Relaxed crystal structures

Ag2ZnGeTe4 (I-4), relaxed in HSE06:
{"group": "I-4", "cell": {"a": 6.376, "c": 12.115}, "sites": [["Ag", "2a", 0, 0, 0], ["Ag", "2c", 0, 0.5, 0.25], ["Zn", "2b", 0, 0, 0.5], ["Ge", "2d", 0, 0.5, 0.75], ["Te", "8g", 0.2279, 0.2561, 0.6252]]}

Ag2ZnSiTe4 (I-4), relaxed in HSE06:
{"group": "I-4", "cell": {"a": 6.36, "c": 11.913}, "sites": [["Ag", "2a", 0, 0, 0], ["Ag", "2c", 0, 0.5, 0.25], ["Zn", "2b", 0, 0, 0.5], ["Si", "2d", 0, 0.5, 0.75], ["Te", "8g", 0.2219, 0.2621, 0.628]]}
